Relaxed surfaces of InCrO3 (R-3)

Miller indices refer to the conventional cell with roughly a = 5.2 Å, c = 14.2 Å. A slab's termination, or an adsorbate's site, needn't be the most stable one. Unless it was free, the lattice is the bulk crystal's, which may come from another functional.

A (01-12) slab with H2O added as an adsorbate (8 Cr, 2 H, 8 In and 25 O atoms), relaxed in r2SCAN with the first 12 atoms held:
43
Lattice="-5.2367 5.5979 0 -5.2393 -5.5979 0 0 0 20.5877" pbc="T T F"
O -7.142 1.124 5.979
O -1.906 1.124 5.979
O -6.15 -1.558 6.119
O -6.15 4.038 6.12
In -5.342 -3.554 6.308
In -5.338 2.046 6.307
Cr -7.765 -0.612 6.518
Cr -2.528 -0.612 6.519
O -3.711 -2.171 6.989
O -3.708 3.428 6.989
O -9.437 0.428 7.101
O -4.198 0.429 7.101
Cr -5.25 -1.15 7.823
Cr -5.244 4.444 7.821
In -7.878 1.874 7.931
In -2.645 1.882 7.932
O -1.748 -0.257 8.221
O -7.009 -0.276 8.251
O -5.96 -2.962 8.401
O -5.961 2.633 8.404
O -4.492 -1.188 9.691
O -4.547 4.4 9.692
O -8.719 1.709 9.855
O -3.491 1.673 9.862
In -2.555 -0.441 10.134
In -7.896 -0.428 10.179
Cr -5.233 -3.014 10.26
Cr -5.234 2.609 10.278
O -6.276 1.009 11.009
O -1.045 1.014 10.964
O -6.78 -1.985 11.065
O -6.783 3.596 11.087
Cr -2.689 2.079 11.541
Cr -7.954 2.055 11.58
In -5.135 -0.602 11.743
In -5.182 4.983 11.939
O -4.345 -2.589 11.981
O -4.302 3.005 11.969
O -8.594 0.321 12.127
O -3.305 0.305 12.181
H -2.307 -0.181 13.052
O -1.421 -0.503 13.582
H -1.272 0.14 14.282

A (01-12) slab with H2O added as an adsorbate (8 Cr, 2 H, 8 In and 25 O atoms), relaxed in r2SCAN with the first 12 atoms held:
43
Lattice="-5.2367 5.5979 0 -5.2393 -5.5979 0 0 0 20.5877" pbc="T T F"
O -7.142 1.124 5.979
O -1.906 1.124 5.979
O -6.15 -1.558 6.119
O -6.15 4.038 6.12
In -5.342 -3.554 6.308
In -5.338 2.046 6.307
Cr -7.765 -0.612 6.518
Cr -2.528 -0.612 6.519
O -3.711 -2.171 6.989
O -3.708 3.428 6.989
O -9.437 0.428 7.101
O -4.198 0.429 7.101
Cr -5.25 -1.156 7.819
Cr -5.244 4.447 7.818
In -7.891 1.878 7.947
In -2.638 1.883 7.929
O -6.996 -0.272 8.235
O -1.756 -0.263 8.236
O -5.957 -2.969 8.406
O -5.955 2.633 8.394
O -4.518 -1.202 9.686
O -4.503 4.392 9.698
O -8.712 1.697 9.875
O -3.485 1.713 9.857
In -2.61 -0.433 10.149
In -7.83 -0.413 10.161
Cr -5.24 2.587 10.242
Cr -5.216 -3.017 10.28
O -6.262 0.994 10.953
O -1.06 1.02 10.999
O -6.761 3.618 11.03
O -6.785 -1.992 11.106
Cr -2.728 2.046 11.579
Cr -7.888 2.059 11.651
In -5.135 -0.633 11.769
In -5.133 5.008 11.761
O -4.323 -2.609 11.978
O -4.411 2.951 12.033
O -8.555 0.287 12.137
O -3.344 0.317 12.123
H -5.795 2.455 13.006
O -6.725 2.365 13.372
H -6.745 1.63 13.992

A (01-12) slab with H2O added as an adsorbate (8 Cr, 2 H, 8 In and 25 O atoms), relaxed in r2SCAN with the first 12 atoms held:
43
Lattice="-5.2367 5.5979 0 -5.2393 -5.5979 0 0 0 20.5877" pbc="T T F"
O -7.142 1.124 5.979
O -1.906 1.124 5.979
O -6.15 -1.558 6.119
O -6.15 4.038 6.12
In -5.342 -3.554 6.308
In -5.338 2.046 6.307
Cr -7.765 -0.612 6.518
Cr -2.528 -0.612 6.519
O -3.711 -2.171 6.989
O -3.708 3.428 6.989
O -9.437 0.428 7.101
O -4.198 0.429 7.101
Cr -5.252 -1.148 7.825
Cr -5.242 4.442 7.817
In -7.873 1.873 7.929
In -2.65 1.884 7.938
O -1.74 -0.248 8.211
O -7.016 -0.28 8.259
O -5.957 -2.965 8.4
O -5.962 2.632 8.409
O -4.472 -1.182 9.695
O -4.565 4.396 9.673
O -8.711 1.72 9.858
O -3.486 1.657 9.885
In -2.516 -0.445 10.119
In -7.952 -0.417 10.182
Cr -5.227 -3.024 10.25
Cr -5.229 2.634 10.292
O -6.792 -1.983 11.021
O -6.27 1.019 11.03
O -1.054 1.013 10.972
O -6.784 3.604 11.104
Cr -2.664 2.113 11.542
Cr -7.952 2.065 11.591
In -5.176 -0.621 11.713
O -4.357 -2.577 11.977
O -4.272 3.038 11.959
O -8.599 0.331 12.12
In -5.209 4.996 12.095
O -3.351 0.331 12.231
H -2.691 -0.064 12.894
O -1.344 -0.52 13.646
H -1.07 -0.023 14.42

A (01-12) slab with NH3 added as an adsorbate (8 Cr, 3 H, 8 In, 1 N and 24 O atoms), relaxed in r2SCAN with the first 12 atoms held:
44
Lattice="-5.2367 5.5979 0 -5.2393 -5.5979 0 0 0 20.5877" pbc="T T F"
O -7.142 1.124 5.979
O -1.906 1.124 5.979
O -6.15 -1.558 6.119
O -6.15 4.038 6.12
In -5.342 -3.554 6.308
In -5.338 2.046 6.307
Cr -7.765 -0.612 6.518
Cr -2.528 -0.612 6.519
O -3.711 -2.171 6.989
O -3.708 3.428 6.989
O -9.437 0.428 7.101
O -4.198 0.429 7.101
Cr -5.249 -1.154 7.817
Cr -5.244 4.445 7.818
In -7.888 1.879 7.943
In -2.639 1.882 7.93
O -6.992 -0.27 8.236
O -1.755 -0.264 8.236
O -5.958 -2.966 8.403
O -5.956 2.633 8.403
O -4.513 -1.198 9.686
O -4.501 4.392 9.689
O -8.712 1.696 9.862
O -3.488 1.701 9.858
In -2.6 -0.434 10.149
In -7.829 -0.403 10.16
Cr -5.217 -3.014 10.271
Cr -5.236 2.589 10.263
O -6.266 1.008 10.996
O -1.052 1.022 10.982
O -6.78 -1.987 11.091
O -6.76 3.625 11.065
Cr -2.717 2.055 11.57
Cr -7.91 2.063 11.662
In -5.129 5.008 11.74
In -5.13 -0.621 11.76
O -4.34 -2.603 11.987
O -4.361 2.977 12.01
O -8.566 0.29 12.14
O -3.33 0.314 12.134
H -6.006 2.438 13.335
N -7.008 2.344 13.531
H -7.346 3.186 13.983
H -7.175 1.555 14.144

A (01-12) slab with NH3 added as an adsorbate (8 Cr, 3 H, 8 In, 1 N and 24 O atoms), relaxed in r2SCAN with the first 12 atoms held:
44
Lattice="-5.2367 5.5979 0 -5.2393 -5.5979 0 0 0 20.5877" pbc="T T F"
O -7.142 1.124 5.979
O -1.906 1.124 5.979
O -6.15 -1.558 6.119
O -6.15 4.038 6.12
In -5.342 -3.554 6.308
In -5.338 2.046 6.307
Cr -7.765 -0.612 6.518
Cr -2.528 -0.612 6.519
O -3.711 -2.171 6.989
O -3.708 3.428 6.989
O -9.437 0.428 7.101
O -4.198 0.429 7.101
Cr -5.248 -1.152 7.822
Cr -5.247 4.447 7.822
In -7.881 1.879 7.929
In -2.64 1.876 7.929
O -6.991 -0.261 8.229
O -1.766 -0.274 8.246
O -5.963 -2.961 8.405
O -5.959 2.636 8.404
O -4.545 -1.191 9.697
O -4.49 4.403 9.687
O -3.492 1.699 9.844
O -8.727 1.69 9.854
In -7.799 -0.435 10.153
In -2.642 -0.439 10.166
Cr -5.235 -2.986 10.276
Cr -5.233 2.583 10.264
O -6.281 1.016 10.979
O -1.039 1.015 10.98
O -6.782 -1.999 11.097
O -6.773 3.611 11.077
Cr -7.943 2.067 11.548
Cr -2.709 2.049 11.55
In -5.134 4.998 11.733
In -5.152 -0.597 11.912
O -4.31 -2.594 11.978
O -4.332 3.003 11.985
O -3.32 0.32 12.121
O -8.567 0.319 12.158
H -7.368 -0.258 13.322
N -6.447 -0.493 13.761
H -6.513 -1.38 14.245
H -6.2 0.224 14.434

A (01-12) slab (8 Cr, 8 In and 24 O atoms), relaxed in r2SCAN with the first 12 atoms held:
40
Lattice="-5.2367 5.5979 0 -5.2393 -5.5979 0 0 0 20.5877" pbc="T T F"
O -7.142 1.124 5.979
O -1.906 1.124 5.979
O -6.15 -1.558 6.119
O -6.15 4.038 6.12
In -5.342 -3.554 6.308
In -5.338 2.046 6.307
Cr -7.765 -0.612 6.518
Cr -2.528 -0.612 6.519
O -3.711 -2.171 6.989
O -3.708 3.428 6.989
O -9.437 0.428 7.101
O -4.198 0.429 7.101
Cr -5.248 -1.152 7.82
Cr -5.246 4.446 7.819
In -7.879 1.878 7.929
In -2.641 1.878 7.93
O -6.998 -0.27 8.239
O -1.76 -0.268 8.239
O -5.96 -2.964 8.404
O -5.958 2.635 8.404
O -4.517 -1.193 9.688
O -4.516 4.406 9.688
O -8.717 1.709 9.852
O -3.479 1.711 9.853
In -7.834 -0.438 10.163
In -2.596 -0.438 10.162
Cr -5.23 -3.005 10.271
Cr -5.229 2.595 10.271
O -6.279 1.012 10.989
O -1.041 1.013 10.99
O -6.767 -1.987 11.105
O -6.766 3.611 11.104
Cr -7.949 2.052 11.573
Cr -2.711 2.054 11.573
In -5.136 -0.603 11.782
In -5.134 4.995 11.783
O -4.328 -2.599 11.973
O -4.327 2.999 11.974
O -8.57 0.318 12.117
O -3.332 0.318 12.114
